Computed properties of Pd4Si (P4/nmm)

Pd4Si was derived from Pt4Si (P4/nmm; itself a constructed crystal) by replacing Pt by Pd.

Structure relaxed by PBEsol in the program Quantum ESPRESSO. Also run on that structure: the hybrid HSE06 (VASP). Relaxed separately: the machine-learned potential MACE-MPA-0.

Computing times, on virtual CPUs of a shared Intel Xeon server
Method | k-points | One run
PBEsol (Quantum ESPRESSO) | 9×9×4 | 2.1 min on 8 CPUs
r2SCAN (VASP) | 9×9×4 | not given
HSE06 (VASP) | 8×8×4 | not given
MACE-MPA-0 | n/a | under 1 s on 1 CPU
One run is the wall time to compute the 10-atom cell from scratch, at fixed geometry with those k-points, plus any analysis of its bands, orbitals and charges, which differs between methods. HSE06 (VASP) takes its exact exchange from every second k-point along each axis.

HSE06 tends to make a metal's bands too wide and its moments too large, so a GGA is often nearer to measurement. The density of states is a broadened average over interpolated bands, and can be 20% or more from the value at the Fermi level itself.

The crystal is tetragonal (P4/nmm). Its primitive cell in extended XYZ format, in Å:
10
Lattice="3.929 0 0 0 3.929 0 0 0 9.6279" pbc="T T T"
Si 1.964 0 1.481
Si 0 1.964 8.147
Pd 0 0 0
Pd 1.964 1.964 0
Pd 1.964 0 4.817
Pd 0 1.964 4.811
Pd 0 0 2.822
Pd 1.964 1.964 6.806
Pd 1.964 1.964 2.822
Pd 0 0 6.806

Property | Method and value
Formation energy (eV/atom) | PBEsol gives −0.471, MACE-MPA-0 gives −0.456
Volume per atom (Å³) | PBEsol gives 14.86, MACE-MPA-0 gives 15.50
Bulk modulus (GPa) | MACE-MPA-0 gives 154
Density of states at E_F (states/eV per atom) | PBEsol gives 0.39, HSE06 gives 0.25

It has no band gap in PBEsol, and the states at the Fermi level are mainly Pd d. It has none in HSE06 either.

At 0 K, MACE-MPA-0 finds no imaginary vibration in a supercell of 40 atoms.